Relaxed point defects in As8S9 (P2/c)

Each is one defect in a periodic cell, named by the atoms that it adds and removes. Nearby atoms may have rearranged, and its site needn't be the most stable one. Unless it was free, the lattice is the bulk crystal's, which may come from another functional.

One As vacancy (As31S36, net moment 1 μB), relaxed in r2SCAN+rVV10:
67
Lattice="7.829 0 8.9054 -5.8453 9.7436 -17.868 5.8453 9.7436 17.868" pbc="T T T"
S -3.503 10.223 -11.691
As -1.461 9.947 -10.604
S -1.996 11.331 -8.829
As -2.572 6.661 -8.418
S -1.167 8.107 -7.418
S 1.484 10.513 -6.854
S -0.647 12.731 -5.688
As 1.272 11.8 -5.024
As 0.626 7.71 -3.875
As -0.915 5.696 -3.288
S 2.562 6.808 -3.222
As -0.902 15.31 -3.193
S 0.613 4.269 -2.457
S 0.667 13.94 -2.34
S 0.363 8.938 -2.011
As 1.986 5.679 -1.371
As 2.026 15.413 -1.315
As 4.234 12.689 -0.704
As 0.244 7.366 -0.417
As 0.275 17.109 -0.406
S 3.726 8.198 -0.154
S 1.504 3.246 1.26
S 1.429 13.116 1.285
As 3.234 9.516 1.611
S 4.317 5.484 2.175
S 4.345 15.126 2.163
As 5.476 9.481 2.816
S 2.01 8.14 2.9
S 2.077 17.808 2.906
As 3.388 6.647 3.873
As 3.427 16.291 3.876
S 2.774 11.358 4.336
S 2.765 1.431 4.434
S 4.935 8.147 4.557
S 4.998 17.758 4.576
As 4.244 3.073 5.015
As 4.319 12.857 5.027
S 5.633 1.604 6.027
S 5.691 11.365 6.012
As 2.233 10.021 6.076
S 3.216 4.194 6.662
S 3.38 14.016 6.723
As 4.474 9.978 7.293
S 6.24 6.381 7.646
S 6.278 16.066 7.725
S 3.97 11.297 9.056
As 7.467 2.287 9.37
As 3.312 6.562 9.446
As 7.42 12.127 9.374
As 5.767 4.041 10.283
As 5.69 13.824 10.327
S 4.738 7.992 10.449
S 7.317 10.566 10.984
S 7.185 5.444 11.326
S 7.069 15.234 11.404
As 8.691 4.017 12.171
S 5.133 12.709 12.193
As 8.605 13.81 12.223
As 7.073 11.805 12.842
As 6.442 7.574 13.977
S 8.398 6.721 14.639
S 6.189 8.871 15.798
S 8.871 11.385 16.309
As 10.274 12.833 17.314
S 9.64 8.139 17.728
As 9.164 9.44 19.512
As 11.411 9.348 20.719
